Relaxed point defects in ZnHfN2 (P3m1)

Each is one defect in a periodic cell, named by the atoms that it adds and removes. Nearby atoms may have rearranged, and its site needn't be the most stable one. Unless it was free, the lattice is the bulk crystal's, which may come from another functional.

One interstitial As atom (AsHf18N36Zn18, charge -3), loosely relaxed in r2SCAN:
73
Lattice="9.7379 0 0 4.869 8.4333 0 0 0 10.5617" pbc="T T T"
Zn 7.939 2.75 0.033
Zn 3.281 5.652 0.019
Zn 6.508 5.653 0.038
Zn 4.802 2.739 0.064
As 1.941 0.868 0.538
N 7.861 0.877 1.12
N 6.485 3.769 1.079
N 3.293 3.86 1.102
N 4.873 6.571 1.083
N 9.774 3.997 1.156
N 8.038 6.5 1.198
N 11.478 6.54 1.165
N 4.871 1.048 1.27
Hf 9.717 1.937 2.145
Hf 4.864 4.706 2.368
Hf 8.156 4.717 2.421
Hf 9.707 7.555 2.365
Hf 6.507 1.882 2.462
Hf 11.344 4.736 2.492
Hf 6.469 7.437 2.524
Hf 12.937 7.537 2.469
Hf 3.306 1.949 2.574
N 9.747 0.09 3.316
N 8.186 2.804 3.346
N 3.235 0.029 3.419
N 6.458 0.004 3.445
N 11.314 2.818 3.355
N 4.907 2.899 3.448
N 6.485 5.595 3.422
N 3.283 5.656 3.413
N 9.743 5.698 3.431
Zn 9.792 0.134 5.276
Zn 8.29 2.714 5.293
Zn 11.274 2.699 5.294
Zn 3.391 5.541 5.306
Zn 6.529 5.527 5.33
Zn 9.79 5.647 5.342
Zn 11.365 8.366 5.349
Zn 4.963 2.821 5.354
Zn 8.231 8.348 5.352
N 1.654 0.925 6.346
N 4.949 0.917 6.337
N 8.179 0.91 6.333
N 3.344 3.726 6.307
N 6.572 3.705 6.347
N 9.797 3.715 6.333
N 4.944 6.501 6.285
N 8.186 6.499 6.329
N 11.423 6.525 6.332
Hf 13.044 7.438 7.543
Hf 3.309 1.826 7.586
Hf 6.578 1.811 7.611
Hf 8.194 4.623 7.622
Hf 11.424 4.641 7.55
Hf 6.534 7.423 7.566
Hf 4.93 4.618 7.76
Hf 9.819 7.438 7.89
Hf 9.852 1.794 8.206
N 8.105 8.413 8.462
N 6.681 0.009 8.604
N 1.837 2.878 8.599
N 9.821 5.461 8.611
N 3.306 5.583 8.636
N 4.917 8.198 8.582
N 4.942 2.75 8.676
N 8.118 2.805 8.682
N 6.573 5.577 8.652
Zn 8.655 7.969 10.312
N 10.056 1.643 10.491
Zn 11.397 3.316 10.5
Zn 14.158 8.202 10.48
Zn 11.131 8.279 10.518
Zn 9.833 5.772 10.551

One interstitial As atom (AsHf18N36Zn18, charge -1), loosely relaxed in r2SCAN:
73
Lattice="9.7379 0 0 4.869 8.4333 0 0 0 10.5617" pbc="T T T"
Zn 11.331 2.862 0.05
Zn 8.148 8.382 0.056
N 11.38 6.575 0.939
N 1.635 0.947 0.983
N 4.923 0.977 0.983
N 8.12 0.97 0.967
N 3.304 3.778 0.982
N 6.519 3.766 1.034
N 9.715 3.782 0.997
N 8.131 6.524 0.995
N 4.9 6.552 0.965
Hf 12.978 7.491 2.245
Hf 3.264 1.883 2.277
Hf 9.72 1.877 2.287
Hf 8.118 4.686 2.343
Hf 11.368 4.72 2.288
Hf 6.489 7.476 2.288
Hf 9.768 7.481 2.291
Hf 6.486 1.873 2.356
Hf 4.865 4.678 2.359
N 11.384 2.882 3.141
N 8.186 8.422 3.144
N 14.567 8.411 3.166
N 4.868 2.812 3.334
N 8.137 2.808 3.312
N 6.498 5.642 3.311
N 9.757 5.634 3.307
N 12.994 5.646 3.294
N 11.384 8.43 3.293
Zn 11.38 3.196 5.088
Zn 14.088 8.119 5.1
Zn 8.445 8.269 5.09
As 1.44 0.849 5.219
Zn 8.104 2.799 5.247
Zn 6.48 5.609 5.247
Zn 12.934 5.58 5.244
Zn 11.299 8.41 5.242
Zn 4.735 2.733 5.297
Zn 9.74 5.629 5.257
N 4.852 0.919 6.318
N 8.01 0.918 6.277
N 3.22 3.748 6.317
N 6.496 3.75 6.272
N 9.741 3.78 6.273
N 4.808 6.473 6.275
N 8.133 6.56 6.273
N 11.352 6.557 6.274
N 1.866 1.061 6.966
Hf 9.766 1.859 7.535
Hf 6.5 1.873 7.586
Hf 4.869 4.69 7.587
Hf 8.108 4.671 7.638
Hf 6.496 7.513 7.55
Hf 11.353 4.672 7.653
Hf 9.72 7.495 7.652
Hf 12.955 7.478 7.653
Hf 3.254 1.877 8.063
N 6.486 0.003 8.59
N 8.134 2.807 8.574
N 5.004 2.887 8.645
N 3.245 5.615 8.594
N 6.5 5.632 8.575
N 9.729 5.618 8.587
N 14.562 8.409 8.562
N 11.307 2.919 8.732
N 8.184 8.331 8.74
Zn 0.024 0.011 10.483
Zn 6.501 0.045 10.502
Zn 8.113 2.827 10.494
Zn 3.297 5.607 10.504
Zn 6.509 5.606 10.495
Zn 9.727 5.616 10.498
Zn 4.956 2.862 10.559

One interstitial As atom (AsHf18N36Zn18, charge +1), loosely relaxed in r2SCAN:
73
Lattice="9.7379 0 0 4.869 8.4333 0 0 0 10.5617" pbc="T T T"
Zn 8.395 2.682 0.049
Zn 11.28 2.742 0.036
Zn 9.716 5.614 0.021
Zn 12.959 5.63 0
Zn 7.994 8.405 0.032
Zn 11.363 8.398 -0.001
Zn 14.571 8.414 0.047
Zn 6.517 5.918 0.06
N 1.577 0.917 1.126
N 4.816 0.907 1.116
N 8.096 0.924 1.058
N 3.189 3.731 1.115
N 9.767 3.748 1.082
N 6.635 3.852 1.137
N 4.843 6.563 1.063
N 8.126 6.594 1.085
N 11.348 6.557 1.051
Hf 6.483 1.881 2.363
Hf 4.872 4.669 2.365
Hf 8.087 4.674 2.437
Hf 11.33 4.676 2.411
Hf 9.708 7.477 2.406
Hf 12.947 7.474 2.397
Hf 3.194 1.847 2.524
Hf 9.722 1.847 2.469
Hf 6.456 7.5 2.469
N 6.478 0.015 3.34
N 4.859 2.808 3.348
N 3.244 5.611 3.343
N 8.094 2.796 3.365
N 11.321 2.809 3.427
N 6.466 5.62 3.369
N 9.75 5.632 3.385
N 8.09 8.408 3.427
N 14.568 8.417 3.403
Zn 4.764 2.746 5.273
Zn 8.1 2.805 5.274
Zn 6.478 5.61 5.276
Zn 9.699 5.595 5.303
Zn 12.874 5.619 5.259
Zn 11.304 8.335 5.255
Zn 14.548 8.396 5.329
Zn 11.314 2.767 5.356
Zn 8.052 8.41 5.356
N 6.484 3.744 6.247
N 4.815 0.869 6.301
N 8.083 0.904 6.314
N 3.162 3.737 6.301
N 4.821 6.548 6.318
N 8.057 6.52 6.35
N 11.316 6.534 6.335
N 1.563 0.905 6.41
N 9.677 3.72 6.351
Hf 6.428 1.782 7.451
Hf 4.759 4.67 7.455
Hf 8.073 4.659 7.604
Hf 9.66 1.824 7.681
Hf 11.284 4.645 7.673
Hf 9.667 7.446 7.672
Hf 6.415 7.45 7.687
Hf 12.905 7.45 7.706
Hf 3.16 1.822 7.815
N 4.893 2.822 8.337
N 9.672 5.582 8.642
N 12.945 5.57 8.624
N 8.051 8.325 8.649
N 11.295 8.427 8.623
N 7.979 2.794 8.685
N 11.237 2.808 8.651
N 6.408 5.514 8.689
N 14.541 8.396 8.669
Zn 6.261 3.611 9.729
As 4.254 2.45 10.412

One interstitial As atom (AsHf18N36Zn18, charge +3), loosely relaxed in r2SCAN:
73
Lattice="9.7379 0 0 4.869 8.4333 0 0 0 10.5617" pbc="T T T"
Zn 6.578 0.027 0.01
Zn 9.661 0.028 0.011
Zn 8.115 2.871 0.011
As 3.248 0.539 0.127
Zn 4.856 2.926 0.065
Zn 11.374 2.923 0.07
Zn 12.98 5.661 0.062
N 8.116 7.175 0.882
N 8.118 1.014 1.077
N 3.255 3.809 1.15
N 6.508 3.836 1.075
N 9.736 3.84 1.082
N 4.852 6.636 1.082
N 11.387 6.639 1.084
N 1.627 1.066 1.172
N 4.872 1.068 1.164
Hf 6.469 1.922 2.42
Hf 9.739 1.92 2.424
Hf 8.104 4.651 2.413
Hf 6.476 7.582 2.431
Hf 9.726 7.582 2.432
Hf 12.973 7.555 2.426
Hf 4.853 4.763 2.491
Hf 11.353 4.761 2.487
Hf 3.236 2.012 2.644
N 6.533 5.708 3.327
N 9.692 5.71 3.329
N 3.243 0.071 3.409
N 6.497 0.076 3.377
N 9.725 0.073 3.38
N 8.11 2.889 3.382
N 12.981 5.699 3.42
N 4.91 2.908 3.455
N 11.315 2.91 3.455
Zn 6.535 0.017 5.299
Zn 9.689 0.016 5.301
Zn 8.113 2.739 5.308
Zn 3.245 5.62 5.346
Zn 6.496 5.601 5.258
Zn 9.729 5.594 5.261
Zn 8.11 8.432 5.322
Zn 4.885 2.79 5.378
Zn 11.344 2.794 5.38
N 6.489 3.743 6.347
N 4.86 6.533 6.331
N 8.114 6.509 6.264
N 11.372 6.534 6.333
N 1.61 0.936 6.354
N 4.883 0.936 6.36
N 8.114 0.931 6.359
N 3.246 3.724 6.42
N 9.738 3.741 6.351
Hf 8.101 4.598 7.527
Hf 6.436 7.496 7.513
Hf 9.768 7.49 7.51
Hf 6.484 1.843 7.726
Hf 9.724 1.844 7.724
Hf 4.841 4.654 7.679
Hf 11.355 4.655 7.684
Hf 12.971 7.475 7.701
Hf 3.228 1.832 7.75
N 8.109 8.261 8.502
N 8.111 2.813 8.646
N 4.866 2.8 8.689
N 11.352 2.803 8.693
N 3.239 5.605 8.681
N 6.527 5.621 8.67
N 9.693 5.621 8.674
N 4.879 8.403 8.651
N 11.339 8.402 8.651
Zn 8.105 6.508 9.61
Zn 6.011 5.457 10.524
Zn 10.206 5.47 10.53

One interstitial As atom (AsHf18N36Zn18, charge +5), loosely relaxed in r2SCAN:
73
Lattice="9.7379 0 0 4.869 8.4333 0 0 0 10.5617" pbc="T T T"
Zn 1.679 2.908 0.04
Zn 4.801 2.906 0.033
Zn 11.438 8.411 0.005
Zn 14.523 8.409 0.002
As 3.252 0.223 0.149
Zn 12.979 5.659 0.061
N 4.716 0.986 0.944
N 8.121 6.976 0.94
N 1.792 0.979 0.95
N 8.12 0.996 1.063
N 3.248 3.814 1.149
N 6.486 3.79 1.072
N 9.752 3.791 1.071
N 4.852 6.625 1.102
N 11.385 6.624 1.103
Hf 6.501 1.92 2.37
Hf 9.691 1.925 2.38
Hf 8.1 4.659 2.381
Hf 12.968 7.528 2.432
Hf 4.832 4.718 2.496
Hf 11.361 4.715 2.494
Hf 6.456 7.512 2.484
Hf 9.751 7.504 2.49
Hf 3.231 1.954 2.588
N 8.103 2.856 3.34
N 3.243 0.035 3.392
N 6.476 0.077 3.356
N 9.742 0.076 3.355
N 4.903 2.838 3.41
N 11.316 2.838 3.411
N 6.53 5.662 3.352
N 9.688 5.66 3.357
N 12.976 5.678 3.438
Zn 3.244 0.039 5.32
Zn 6.52 0.078 5.293
Zn 9.71 0.077 5.293
Zn 4.903 2.828 5.349
Zn 8.114 2.767 5.285
Zn 11.328 2.827 5.349
Zn 6.484 5.662 5.285
Zn 9.741 5.655 5.288
Zn 12.981 5.666 5.362
N 8.118 0.968 6.343
N 6.493 3.787 6.327
N 9.738 3.783 6.328
N 1.645 0.962 6.397
N 4.85 0.964 6.394
N 3.245 3.773 6.402
N 4.89 6.604 6.367
N 8.116 6.624 6.374
N 11.341 6.604 6.369
Hf 8.109 4.626 7.483
Hf 6.407 7.532 7.566
Hf 9.81 7.532 7.563
Hf 6.481 1.887 7.727
Hf 9.731 1.895 7.729
Hf 3.24 1.954 7.675
Hf 4.84 4.698 7.69
Hf 11.359 4.701 7.694
Hf 12.971 7.531 7.705
N 8.109 2.864 8.629
N 6.481 0.021 8.657
N 9.741 0.021 8.652
N 4.862 2.853 8.672
N 11.367 2.852 8.675
N 6.516 5.65 8.683
N 9.708 5.656 8.686
N 12.981 5.653 8.68
N 3.247 0.001 8.922
Zn 8.11 6.283 9.661
Zn 8.112 2.858 10.547
Zn 5.952 5.413 10.527
Zn 10.265 5.423 10.533

One interstitial As atom (AsHf18N36Zn18, charge -2, atomic moments summing to 0.7 μB), loosely relaxed in r2SCAN:
73
Lattice="9.7379 0 0 4.869 8.4333 0 0 0 10.5617" pbc="T T T"
Zn 7.974 2.773 0.029
Zn 6.519 5.655 0.033
Zn 9.804 5.703 0.013
Zn 12.995 5.651 0.021
Zn 11.25 8.358 0.009
Zn 4.816 2.742 0.052
As 1.895 0.863 0.544
N 7.891 0.874 1.141
N 3.291 3.844 1.097
N 6.497 3.764 1.076
N 4.869 6.56 1.085
N 11.417 6.561 1.134
N 4.888 0.973 1.184
N 9.774 3.97 1.177
N 8.114 6.514 1.151
Hf 9.709 1.924 2.147
Hf 4.862 4.698 2.363
Hf 8.15 4.702 2.421
Hf 9.715 7.53 2.425
Hf 3.292 1.942 2.55
Hf 6.51 1.875 2.454
Hf 11.341 4.717 2.497
Hf 6.457 7.44 2.52
Hf 12.946 7.526 2.475
N 9.746 0.071 3.329
N 8.173 2.799 3.346
N 3.229 0.026 3.409
N 6.466 0.004 3.446
N 11.327 2.807 3.359
N 4.901 2.872 3.424
N 3.278 5.647 3.401
N 6.488 5.595 3.404
N 9.74 5.677 3.439
Zn 9.791 0.118 5.289
Zn 8.281 2.72 5.297
Zn 11.293 2.708 5.305
Zn 4.956 2.82 5.341
Zn 6.531 5.542 5.321
Zn 3.375 5.553 5.303
Zn 9.787 5.628 5.349
Zn 8.212 8.371 5.346
Zn 11.379 8.383 5.351
N 4.948 0.921 6.334
N 3.338 3.731 6.308
N 6.57 3.711 6.343
N 9.797 3.714 6.349
N 4.94 6.506 6.288
N 8.186 6.509 6.326
N 11.42 6.531 6.329
N 1.663 0.923 6.359
N 8.179 0.915 6.35
Hf 3.313 1.835 7.597
Hf 6.567 1.819 7.624
Hf 8.183 4.626 7.632
Hf 11.423 4.647 7.567
Hf 6.538 7.426 7.58
Hf 13.04 7.443 7.56
Hf 4.926 4.63 7.746
Hf 9.811 7.438 7.811
Hf 9.842 1.803 8.166
N 8.141 8.407 8.493
N 1.83 2.878 8.597
N 9.812 5.504 8.631
N 3.303 5.59 8.64
N 4.917 8.209 8.577
N 11.503 8.427 8.629
N 4.94 2.761 8.668
N 8.112 2.81 8.678
N 6.569 5.584 8.651
Zn 8.634 8.047 10.355
N 10.038 1.657 10.477
Zn 11.403 3.302 10.495
Zn 14.186 8.187 10.472

One interstitial As atom (AsHf18N36Zn18, atomic moments summing to 0.8 μB), loosely relaxed in r2SCAN:
73
Lattice="9.7379 0 0 4.869 8.4333 0 0 0 10.5617" pbc="T T T"
Zn 4.83 2.836 0.004
Zn 3.252 5.568 0
Zn 11.324 8.403 0.086
N 8.12 0.938 1.009
N 1.645 0.959 0.993
N 4.839 0.963 1.019
N 6.473 3.754 1.001
N 9.769 3.753 0.995
N 4.868 6.534 0.995
N 11.368 6.517 1.016
N 8.114 6.553 0.972
N 3.247 3.746 1.054
Hf 6.457 1.861 2.313
Hf 9.756 1.875 2.27
Hf 8.096 4.688 2.274
Hf 6.49 7.467 2.276
Hf 9.698 7.463 2.327
Hf 12.965 7.458 2.308
Hf 3.236 1.859 2.374
Hf 4.854 4.67 2.39
Hf 11.348 4.671 2.372
N 8.115 2.853 3.197
N 4.91 8.402 3.193
N 11.3 8.388 3.184
N 4.877 2.798 3.345
N 11.342 2.796 3.328
N 6.5 5.622 3.321
N 9.717 5.61 3.326
N 12.98 5.627 3.343
N 8.097 8.413 3.324
As 8.316 1.058 5.148
Zn 8.153 3.417 5.089
Zn 5.407 8.174 5.089
Zn 11.086 8.279 5.142
Zn 3.323 0.002 5.272
Zn 1.653 2.829 5.262
Zn 4.951 2.777 5.293
Zn 6.522 5.645 5.273
Zn 9.782 5.69 5.272
Zn 12.996 5.698 5.29
N 1.714 0.926 6.298
N 4.908 0.938 6.333
N 3.267 3.764 6.295
N 6.525 3.777 6.307
N 9.769 3.839 6.296
N 4.903 6.583 6.306
N 8.138 6.577 6.31
N 11.382 6.6 6.329
N 7.94 0.852 6.89
Hf 9.694 1.849 7.532
Hf 3.216 1.866 7.637
Hf 4.845 4.669 7.603
Hf 11.336 4.661 7.641
Hf 8.104 4.685 7.688
Hf 6.488 7.486 7.689
Hf 9.718 7.485 7.673
Hf 12.945 7.47 7.837
Hf 6.453 1.851 7.865
N 0.052 -0.001 8.644
N 3.25 0.008 8.621
N 11.334 2.798 8.581
N 4.789 2.855 8.644
N 3.242 5.542 8.64
N 6.48 5.617 8.609
N 9.746 5.623 8.62
N 8.14 2.864 8.653
N 11.283 8.386 8.763
Zn 3.253 0.031 10.535
Zn 1.654 2.823 10.502
Zn 6.451 5.591 10.525
Zn 9.774 5.603 10.534
Zn 0.014 0.002 10.552
Zn 8.134 2.812 10.559

One interstitial As atom (AsHf18N36Zn18, charge +2, atomic moments summing to 0.7 μB), loosely relaxed in r2SCAN:
73
Lattice="9.7379 0 0 4.869 8.4333 0 0 0 10.5617" pbc="T T T"
Zn 8.401 2.633 0.032
Zn 11.22 2.722 0.023
Zn 9.719 5.609 0.006
Zn 12.952 5.644 0.003
Zn 6.475 5.942 0.045
Zn 7.958 8.354 0.022
Zn 11.368 8.393 0.001
Zn 14.562 8.408 0.046
N 1.576 0.913 1.131
N 4.814 0.945 1.08
N 8.092 0.912 1.068
N 3.216 3.708 1.083
N 9.75 3.739 1.068
N 6.557 3.799 1.098
N 11.334 6.549 1.053
N 4.831 6.563 1.073
N 8.111 6.58 1.07
Hf 6.465 1.87 2.374
Hf 4.854 4.661 2.379
Hf 8.066 4.66 2.381
Hf 11.308 4.665 2.402
Hf 9.693 7.463 2.397
Hf 12.933 7.47 2.402
Hf 9.706 1.836 2.476
Hf 6.438 7.491 2.476
Hf 3.182 1.837 2.561
N 6.451 0.002 3.34
N 12.96 5.593 3.341
N 4.85 2.802 3.362
N 8.078 2.803 3.356
N 11.312 2.808 3.426
N 6.464 5.6 3.359
N 9.721 5.618 3.357
N 8.086 8.396 3.426
N 14.558 8.41 3.413
Zn 4.804 2.772 5.282
Zn 8.103 2.812 5.271
Zn 6.487 5.61 5.273
Zn 9.715 5.607 5.283
Zn 12.892 5.619 5.264
Zn 11.313 8.351 5.262
Zn 14.561 8.406 5.339
Zn 11.322 2.791 5.356
Zn 8.077 8.406 5.355
N 4.823 0.905 6.325
N 8.09 0.916 6.324
N 3.195 3.729 6.326
N 6.482 3.744 6.273
N 9.693 3.732 6.343
N 8.075 6.53 6.344
N 11.325 6.54 6.331
N 4.833 6.55 6.323
N 1.589 0.919 6.409
Hf 6.448 1.785 7.479
Hf 4.773 4.693 7.481
Hf 8.098 4.675 7.585
Hf 9.671 1.839 7.678
Hf 11.306 4.659 7.679
Hf 6.429 7.453 7.683
Hf 9.69 7.463 7.679
Hf 12.925 7.457 7.703
Hf 3.165 1.828 7.759
N 4.929 2.847 8.484
N 11.264 2.806 8.642
N 9.689 5.595 8.633
N 12.959 5.583 8.633
N 8.06 8.352 8.641
N 11.316 8.432 8.631
N 8.003 2.806 8.679
N 6.432 5.529 8.684
N 14.559 8.408 8.667
Zn 6.31 3.638 9.718
As 4.127 2.386 10.438

One interstitial As atom (AsHf18N36Zn18, charge +4, atomic moments summing to 0.8 μB), loosely relaxed in r2SCAN:
73
Lattice="9.7379 0 0 4.869 8.4333 0 0 0 10.5617" pbc="T T T"
Zn 6.572 0.007 0.013
Zn 9.652 0.002 0.01
Zn 8.114 2.865 0.001
As 3.248 0.409 0.09
Zn 4.83 2.91 0.053
Zn 11.397 2.911 0.056
Zn 12.98 5.653 0.064
N 8.114 7.116 0.894
N 1.664 1.017 1.07
N 4.842 1.022 1.069
N 8.119 1.002 1.071
N 6.501 3.816 1.074
N 9.741 3.819 1.077
N 4.848 6.624 1.092
N 11.39 6.626 1.095
N 3.252 3.805 1.15
Hf 6.48 1.917 2.39
Hf 9.723 1.914 2.394
Hf 8.101 4.64 2.405
Hf 6.469 7.549 2.449
Hf 12.973 7.537 2.431
Hf 4.845 4.741 2.495
Hf 11.355 4.737 2.492
Hf 9.734 7.549 2.451
Hf 3.236 1.984 2.606
N 6.535 5.686 3.34
N 9.688 5.688 3.341
N 3.242 0.056 3.399
N 6.486 0.073 3.366
N 9.736 0.073 3.368
N 4.903 2.871 3.432
N 8.111 2.863 3.359
N 11.318 2.87 3.431
N 12.978 5.684 3.431
Zn 3.243 0.018 5.317
Zn 6.528 0.043 5.295
Zn 9.698 0.041 5.297
Zn 8.114 2.751 5.293
Zn 6.492 5.636 5.273
Zn 9.732 5.633 5.274
Zn 4.9 2.813 5.36
Zn 11.329 2.812 5.36
Zn 12.982 5.639 5.355
N 6.492 3.766 6.336
N 9.738 3.764 6.339
N 8.115 6.576 6.33
N 1.628 0.946 6.377
N 4.866 0.948 6.379
N 8.115 0.948 6.354
N 3.245 3.748 6.411
N 4.875 6.566 6.351
N 11.354 6.569 6.353
Hf 8.102 4.609 7.507
Hf 6.417 7.515 7.545
Hf 9.792 7.514 7.544
Hf 3.236 1.911 7.687
Hf 6.482 1.869 7.727
Hf 9.727 1.871 7.728
Hf 4.847 4.68 7.689
Hf 11.355 4.684 7.692
Hf 12.972 7.5 7.705
N 8.111 2.837 8.639
N 4.859 2.826 8.681
N 11.365 2.827 8.683
N 6.522 5.635 8.679
N 9.699 5.637 8.681
N 12.979 5.628 8.682
N 8.109 8.333 8.728
N 4.877 8.429 8.653
N 11.342 8.429 8.655
Zn 8.109 6.388 9.643
Zn 5.983 5.435 10.53
Zn 10.235 5.447 10.535
